Relaxed structures from a DFT study of an adatom of Ti on the Se face on free-standing monolayer WSSe (Janus 2H)

They can include metastable forms and reference structures, such as a clean host or a free molecule. Learned potentials proposed many of the starting structures, and made any amorphous part.

A slab (S36Se36TiW36, charge -1, net moment 5 μB), relaxed in HSE06:
109
Lattice="19.3317 0 0 -9.6658 16.7417 0 0 0 19" pbc="T T F"
Ti 0 0.001 6.916
Se 0 1.882 8.838
Se 3.231 1.865 8.848
Se 16.102 1.865 8.847
Se 9.666 13.012 8.848
Se -8.036 15.801 8.838
Se 8.037 15.801 8.838
Se 6.448 1.863 8.865
Se 9.666 1.861 8.867
Se 12.884 1.863 8.865
Se -1.616 4.657 8.862
Se 1.617 4.656 8.862
Se 4.837 4.653 8.865
Se 8.057 4.651 8.869
Se 11.276 4.652 8.869
Se 14.495 4.653 8.865
Se -3.223 7.443 8.867
Se 0 7.442 8.865
Se 3.223 7.443 8.867
Se 6.445 7.441 8.867
Se 9.666 7.439 8.869
Se 12.887 7.441 8.867
Se -4.832 10.229 8.867
Se -1.61 10.231 8.868
Se 1.611 10.231 8.868
Se 4.832 10.229 8.867
Se 8.055 10.226 8.865
Se 11.277 10.226 8.865
Se -6.441 13.014 8.862
Se -3.221 13.021 8.865
Se 0 13.021 8.868
Se 3.221 13.021 8.865
Se 6.442 13.014 8.862
Se -4.825 15.813 8.862
Se -1.608 15.812 8.867
Se 1.609 15.812 8.867
Se 4.825 15.813 8.862
W 0 0 10.53
W 3.226 0.015 10.548
W 16.107 0.015 10.549
W 1.626 2.785 10.549
W 17.706 2.786 10.548
W 8.066 13.941 10.548
W 11.266 13.941 10.549
W 6.446 0.002 10.557
W 9.666 0.002 10.558
W 12.886 0.002 10.557
W 4.834 2.791 10.553
W 8.057 2.79 10.559
W 11.275 2.79 10.56
W 14.498 2.791 10.553
W 0 5.579 10.552
W 3.225 5.582 10.557
W 6.445 5.582 10.56
W 9.666 5.581 10.56
W 12.887 5.582 10.559
W 16.107 5.582 10.557
W -4.834 8.37 10.558
W -1.61 8.37 10.558
W 1.61 8.37 10.559
W 4.834 8.37 10.558
W 8.054 8.369 10.56
W 11.278 8.369 10.56
W -3.222 11.163 10.559
W 0 11.161 10.558
W 3.222 11.163 10.558
W 6.445 11.158 10.557
W 9.666 11.16 10.553
W 12.887 11.158 10.557
W -4.834 13.952 10.552
W -1.612 13.951 10.558
W 1.612 13.951 10.558
W 4.835 13.952 10.552
S 0 1.852 12.058
S 3.225 1.862 12.078
S 6.442 1.862 12.08
S 9.666 1.859 12.083
S 12.89 1.862 12.08
S 16.107 1.862 12.078
S -1.61 4.646 12.074
S 1.611 4.646 12.074
S 4.834 4.648 12.08
S 14.498 4.648 12.08
S 8.056 4.651 12.083
S 11.276 4.651 12.083
S -3.222 7.441 12.081
S 0 7.436 12.079
S 3.223 7.441 12.081
S 6.443 7.442 12.084
S 9.666 7.44 12.083
S 12.889 7.441 12.083
S -4.833 10.231 12.081
S -1.61 10.231 12.081
S 1.611 10.232 12.081
S 4.833 10.231 12.081
S 8.058 10.232 12.08
S 11.275 10.232 12.08
S -6.447 13.024 12.074
S -3.226 13.024 12.079
S 0 13.021 12.081
S 3.227 13.024 12.079
S 6.448 13.024 12.074
S 9.666 13.018 12.078
S -8.062 15.816 12.058
S -4.837 15.814 12.074
S -1.61 15.812 12.081
S 1.611 15.812 12.081
S 4.837 15.814 12.074
S 8.063 15.816 12.058

A slab (S36Se36TiW36, charge +2, net moment 2 μB), relaxed in rev-vdW-DF2:
109
Lattice="19.4273 0 0 -9.7137 16.8245 0 0 0 19" pbc="T T F"
Ti 0 0.003 7.069
Se 0 1.95 8.635
Se 3.27 1.888 8.628
Se 16.158 1.888 8.627
Se -1.635 4.704 8.648
Se 1.635 4.704 8.648
Se 9.714 13.049 8.627
Se -6.457 13.057 8.648
Se 6.457 13.056 8.648
Se 8.025 15.85 8.634
Se -8.025 15.85 8.635
Se -4.822 15.888 8.648
Se 4.822 15.888 8.648
Se 6.495 1.875 8.658
Se 9.714 1.871 8.667
Se 12.932 1.875 8.658
Se 4.871 4.688 8.658
Se 8.1 4.676 8.667
Se 11.327 4.677 8.667
Se 14.556 4.688 8.658
Se -3.242 7.487 8.666
Se 0 7.487 8.666
Se 3.242 7.487 8.666
Se 6.477 7.477 8.667
Se 9.714 7.471 8.667
Se 12.95 7.477 8.667
Se -4.85 10.274 8.666
Se -1.617 10.283 8.672
Se 1.617 10.283 8.672
Se 4.85 10.274 8.666
Se 8.089 10.262 8.658
Se 11.338 10.262 8.658
Se -3.23 13.081 8.666
Se 0 13.084 8.672
Se 3.23 13.081 8.666
Se -1.609 15.888 8.666
Se 1.609 15.888 8.666
W 0 0 10.318
W 3.255 0.023 10.348
W 16.173 0.023 10.347
W 1.647 2.807 10.348
W 17.78 2.807 10.348
W 8.106 13.994 10.347
W 11.321 13.994 10.348
W 6.483 0.006 10.376
W 9.714 0.004 10.386
W 12.944 0.006 10.376
W 4.866 2.809 10.366
W 8.099 2.809 10.384
W 11.329 2.809 10.384
W 14.562 2.809 10.366
W 0 5.602 10.369
W 3.247 5.612 10.376
W 6.482 5.609 10.384
W 9.714 5.608 10.387
W 12.945 5.609 10.384
W 16.18 5.612 10.376
W -1.621 8.411 10.386
W 1.621 8.411 10.386
W 4.861 8.41 10.386
W 8.097 8.406 10.384
W 11.331 8.406 10.384
W 14.567 8.41 10.386
W -3.241 11.215 10.386
W 0 11.216 10.39
W 3.241 11.215 10.386
W 6.477 11.207 10.376
W 9.714 11.206 10.366
W 12.95 11.207 10.376
W -4.862 14.024 10.369
W -1.619 14.023 10.386
W 1.619 14.023 10.386
W 4.862 14.024 10.369
S 0 1.859 11.865
S 3.242 1.872 11.907
S 6.475 1.874 11.92
S 9.714 1.873 11.93
S 12.952 1.874 11.92
S 16.185 1.872 11.907
S -1.624 4.661 11.906
S 1.624 4.661 11.906
S 4.861 4.67 11.92
S 8.096 4.674 11.931
S 11.331 4.674 11.931
S 14.567 4.67 11.92
S -3.241 7.474 11.927
S 0 7.466 11.921
S 3.241 7.474 11.927
S 6.479 7.476 11.93
S 9.714 7.476 11.931
S 12.948 7.476 11.93
S -4.862 10.281 11.927
S -1.622 10.28 11.93
S 1.622 10.28 11.93
S 4.862 10.281 11.927
S 8.099 10.28 11.92
S 11.328 10.28 11.92
S -6.489 13.087 11.906
S -3.248 13.092 11.921
S 0 13.089 11.93
S 3.248 13.092 11.921
S 6.489 13.087 11.906
S 9.714 13.081 11.907
S -8.104 15.895 11.865
S -4.865 15.9 11.906
S -1.621 15.894 11.927
S 1.621 15.894 11.927
S 4.865 15.901 11.906
S 8.104 15.895 11.865

A slab (S36Se36TiW36, charge +1, net moment 3 μB), relaxed in rev-vdW-DF2:
109
Lattice="19.4273 0 0 -9.7137 16.8245 0 0 0 19" pbc="T T F"
Ti 9.713 16.821 7.022
Se 0 1.959 8.646
Se -8.018 15.845 8.648
Se 8.018 15.845 8.648
Se 3.262 1.883 8.673
Se 6.491 1.873 8.708
Se 9.713 1.87 8.717
Se 12.936 1.873 8.708
Se 16.164 1.883 8.673
Se -1.634 4.697 8.699
Se 1.633 4.697 8.699
Se 4.868 4.684 8.708
Se 8.098 4.675 8.717
Se 11.328 4.675 8.717
Se 14.559 4.684 8.708
Se -3.241 7.485 8.716
Se 0 7.485 8.714
Se 3.241 7.485 8.716
Se 6.477 7.477 8.717
Se 9.713 7.473 8.717
Se 12.95 7.477 8.717
Se -4.852 10.275 8.716
Se -1.618 10.282 8.72
Se 1.617 10.282 8.72
Se 4.852 10.275 8.716
Se 8.09 10.266 8.708
Se 11.336 10.266 8.708
Se -6.462 13.061 8.699
Se -3.232 13.082 8.714
Se 0 13.084 8.72
Se 3.231 13.082 8.714
Se 6.462 13.061 8.699
Se 9.713 13.057 8.674
Se -4.829 15.89 8.699
Se -1.611 15.888 8.716
Se 1.611 15.888 8.715
Se 4.829 15.89 8.699
W 0 0 10.325
W 3.248 0.024 10.396
W 6.482 0.004 10.425
W 9.713 0.002 10.434
W 12.945 0.004 10.425
W 16.178 0.024 10.396
W 1.645 2.801 10.396
W 4.862 2.807 10.415
W 8.097 2.807 10.432
W 11.33 2.807 10.432
W 14.565 2.807 10.415
W 17.782 2.801 10.396
W 0 5.602 10.416
W 3.245 5.611 10.425
W 6.48 5.609 10.432
W 9.713 5.608 10.435
W 12.947 5.609 10.432
W 16.182 5.611 10.425
W -1.62 8.411 10.433
W 1.62 8.411 10.433
W 4.859 8.411 10.434
W 8.096 8.408 10.432
W 11.331 8.408 10.432
W 14.568 8.411 10.435
W -3.24 11.215 10.433
W 0 11.216 10.437
W 3.239 11.215 10.433
W 6.476 11.208 10.425
W 9.713 11.21 10.415
W 12.95 11.209 10.425
W -4.862 14.023 10.416
W -1.62 14.022 10.433
W 1.619 14.022 10.433
W 4.861 14.023 10.416
W 8.11 13.999 10.396
W 11.317 13.999 10.396
S 0 1.841 11.897
S -8.119 15.904 11.898
S 8.119 15.904 11.898
S 3.239 1.87 11.953
S 6.473 1.872 11.968
S 9.713 1.871 11.977
S 12.954 1.872 11.968
S 16.188 1.87 11.953
S -1.621 4.659 11.953
S 1.62 4.659 11.953
S 4.858 4.669 11.968
S 8.095 4.673 11.977
S 11.332 4.673 11.977
S 14.569 4.669 11.968
S -3.239 7.474 11.975
S 0 7.466 11.968
S 3.239 7.474 11.975
S 6.477 7.476 11.977
S 9.713 7.477 11.978
S 12.949 7.476 11.977
S -4.861 10.282 11.975
S -1.621 10.28 11.977
S 1.621 10.28 11.977
S 4.86 10.282 11.975
S 8.099 10.282 11.968
S 11.328 10.282 11.968
S -6.489 13.091 11.953
S -3.248 13.091 11.969
S 0 13.087 11.977
S 3.247 13.091 11.969
S 6.489 13.091 11.953
S 9.713 13.084 11.953
S -4.869 15.898 11.953
S -1.622 15.892 11.975
S 1.621 15.892 11.975
S 4.868 15.898 11.953

A slab (S36Se36TiW36, net moment 4 μB), relaxed in rev-vdW-DF2:
109
Lattice="19.4273 0 0 -9.7137 16.8245 0 0 0 19" pbc="T T F"
Ti -9.659 16.796 7.033
Se -0.018 1.947 8.612
Se -7.985 15.826 8.586
Se 8.019 15.867 8.611
Se 3.254 1.874 8.656
Se 6.487 1.87 8.696
Se 9.714 1.871 8.707
Se 12.94 1.876 8.703
Se 16.166 1.884 8.668
Se -1.636 4.689 8.692
Se 1.627 4.688 8.685
Se 4.863 4.678 8.694
Se 8.097 4.675 8.705
Se 11.329 4.677 8.709
Se 14.559 4.682 8.703
Se -3.242 7.482 8.706
Se -0.003 7.48 8.701
Se 3.238 7.482 8.699
Se 6.476 7.477 8.702
Se 9.713 7.476 8.706
Se 12.949 7.478 8.708
Se -4.853 10.277 8.705
Se -1.618 10.281 8.707
Se 1.617 10.282 8.704
Se 4.852 10.278 8.699
Se 8.092 10.274 8.695
Se 11.335 10.273 8.698
Se -6.46 13.063 8.685
Se -3.231 13.082 8.702
Se 0.001 13.084 8.706
Se 3.234 13.086 8.7
Se 6.466 13.07 8.685
Se 9.717 13.069 8.656
Se -4.827 15.888 8.684
Se -1.611 15.888 8.704
Se 1.614 15.891 8.706
Se 4.836 15.897 8.692
W -9.705 16.818 10.303
W 3.248 0.012 10.382
W 6.482 0.001 10.414
W 9.714 0.002 10.423
W 12.946 0.005 10.418
W 16.178 0.03 10.398
W 1.636 2.791 10.379
W 4.858 2.802 10.401
W 8.095 2.806 10.42
W 11.328 2.808 10.424
W 14.564 2.809 10.413
W 17.777 2.8 10.398
W -0.002 5.601 10.404
W 3.241 5.609 10.409
W 6.476 5.609 10.417
W 9.711 5.61 10.423
W 12.946 5.612 10.425
W 16.182 5.611 10.418
W -4.859 8.413 10.424
W -1.62 8.411 10.421
W 1.619 8.41 10.417
W 4.856 8.412 10.417
W 8.093 8.412 10.418
W 11.33 8.413 10.421
W -3.237 11.216 10.421
W 0.001 11.216 10.422
W 3.238 11.216 10.417
W 6.474 11.213 10.41
W 9.713 11.217 10.403
W 12.952 11.212 10.415
W -4.859 14.022 10.405
W -1.617 14.021 10.421
W 1.619 14.021 10.42
W 4.861 14.026 10.404
W 8.113 14.013 10.379
W 11.326 14.006 10.383
S -0.002 1.832 11.882
S 3.233 1.866 11.935
S -1.619 4.661 11.947
S 1.618 4.652 11.935
S -6.486 13.094 11.943
S 6.492 13.097 11.936
S 9.712 13.092 11.935
S -8.118 15.903 11.884
S -4.868 15.895 11.943
S 4.867 15.896 11.947
S 8.125 15.91 11.883
S 6.469 1.871 11.954
S 9.71 1.871 11.965
S 12.951 1.873 11.961
S 16.185 1.872 11.952
S 4.853 4.667 11.95
S 8.091 4.674 11.963
S 11.328 4.676 11.967
S 14.567 4.674 11.961
S -3.238 7.477 11.964
S 0.001 7.466 11.954
S 3.237 7.473 11.957
S 6.474 7.478 11.959
S 9.71 7.481 11.963
S 12.948 7.481 11.966
S -4.859 10.284 11.963
S -1.618 10.28 11.963
S 1.621 10.279 11.96
S 4.859 10.283 11.957
S 8.096 10.288 11.952
S 11.326 10.288 11.955
S -3.244 13.09 11.957
S 0.002 13.086 11.963
S 3.247 13.09 11.954
S -1.621 15.89 11.962
S 1.621 15.89 11.963

A slab (S36Se36TiW36, charge -1, net moment 5 μB), relaxed in rev-vdW-DF2:
109
Lattice="19.4273 0 0 -9.7137 16.8245 0 0 0 19" pbc="T T F"
Ti 0 0.003 7.054
Se 3.247 1.875 8.643
Se 16.18 1.875 8.643
Se 0 1.965 8.56
Se 9.713 13.075 8.643
Se -8.013 15.843 8.561
Se 8.012 15.842 8.56
Se 6.481 1.872 8.682
Se 9.713 1.871 8.689
Se 12.946 1.872 8.682
Se -1.629 4.688 8.667
Se 1.629 4.688 8.667
Se 4.861 4.677 8.682
Se 8.096 4.674 8.691
Se 11.331 4.674 8.691
Se 14.566 4.677 8.682
Se -3.239 7.482 8.684
Se 0 7.48 8.682
Se 3.239 7.482 8.684
Se 6.477 7.477 8.689
Se 9.713 7.476 8.691
Se 12.95 7.477 8.689
Se -4.854 10.278 8.684
Se -1.618 10.282 8.685
Se 1.618 10.282 8.685
Se 4.854 10.278 8.684
Se 8.094 10.276 8.682
Se 11.333 10.276 8.682
Se -6.469 13.07 8.666
Se -3.236 13.085 8.682
Se 0 13.085 8.685
Se 3.236 13.085 8.682
Se 6.468 13.07 8.667
Se -4.839 15.892 8.666
Se -1.615 15.889 8.684
Se 1.614 15.889 8.684
Se 4.839 15.892 8.667
W -0.001 0 10.301
W 3.244 0.015 10.371
W 6.478 -0.001 10.396
W 9.713 -0.001 10.403
W 12.948 -0.001 10.396
W 16.183 0.015 10.371
W 1.635 2.802 10.371
W 4.855 2.803 10.39
W 8.095 2.804 10.404
W 11.332 2.804 10.404
W 14.572 2.803 10.39
W 17.792 2.802 10.371
W -3.239 5.611 10.396
W 0 5.602 10.386
W 3.238 5.611 10.396
W 6.476 5.609 10.404
W 9.713 5.608 10.407
W 12.951 5.609 10.404
W -4.856 8.413 10.403
W -1.619 8.413 10.4
W 1.619 8.413 10.4
W 4.856 8.413 10.403
W 8.094 8.412 10.404
W 11.333 8.412 10.404
W -6.474 11.214 10.396
W -3.237 11.216 10.399
W 0 11.216 10.401
W 3.237 11.216 10.4
W 6.473 11.214 10.396
W 9.714 11.219 10.39
W -4.862 14.024 10.386
W -1.619 14.02 10.399
W 1.618 14.02 10.4
W 4.862 14.024 10.386
W 8.104 14.008 10.371
W 11.323 14.007 10.371
S 0 1.839 11.868
S 3.233 1.867 11.924
S 6.469 1.868 11.937
S 9.713 1.868 11.945
S 12.958 1.869 11.937
S 16.194 1.867 11.924
S -1.617 4.661 11.926
S 1.616 4.661 11.926
S 4.852 4.668 11.937
S 8.093 4.673 11.946
S 11.334 4.673 11.946
S 14.575 4.668 11.937
S -3.236 7.476 11.942
S 0 7.469 11.935
S 3.236 7.476 11.942
S 6.474 7.478 11.945
S 9.714 7.479 11.946
S 12.953 7.478 11.945
S -4.857 10.284 11.942
S -1.619 10.282 11.942
S 1.619 10.282 11.942
S 4.857 10.284 11.942
S 8.097 10.288 11.937
S 11.33 10.288 11.937
S -6.486 13.095 11.926
S -3.246 13.09 11.935
S 0 13.086 11.942
S 3.245 13.09 11.935
S 6.485 13.094 11.926
S 9.714 13.092 11.924
S -8.121 15.905 11.868
S -4.869 15.894 11.926
S -1.621 15.889 11.942
S 1.621 15.889 11.942
S 4.869 15.894 11.926
S 8.121 15.905 11.868
